Relaxed crystal structures

AgIr2S4 (Fd-3m), relaxed in r2SCAN:
{"group": "Fd-3m", "origin": 2, "cell": {"a": 10.123}, "sites": [["Ag", "8a", 0.125, 0.125, 0.125], ["Ir", "16d", 0.5, 0.5, 0.5], ["S", "32e", 0.2664, 0.2664, 0.2664]]}

AgIn2AsS2 (I-4m2), relaxed in r2SCAN:
{"group": "I-4m2", "cell": {"a": 4.168, "c": 17.894}, "sites": [["Ag", "2a", 0, 0, 0], ["In", "4e", 0, 0, 0.3374], ["As", "2c", 0, 0.5, 0.25], ["S", "4f", 0, 0.5, 0.5833]]}

BaAg2SnS4 (I222), relaxed in r2SCAN:
{"group": "I222", "cell": {"a": 6.858, "b": 7.232, "c": 8.202}, "sites": [["Ag", "4i", 0, 0, 0.3145], ["Ba", "2b", 0.5, 0, 0], ["Sn", "2d", 0, 0.5, 0], ["S", "8k", 0.2031, 0.3088, 0.1696]]}
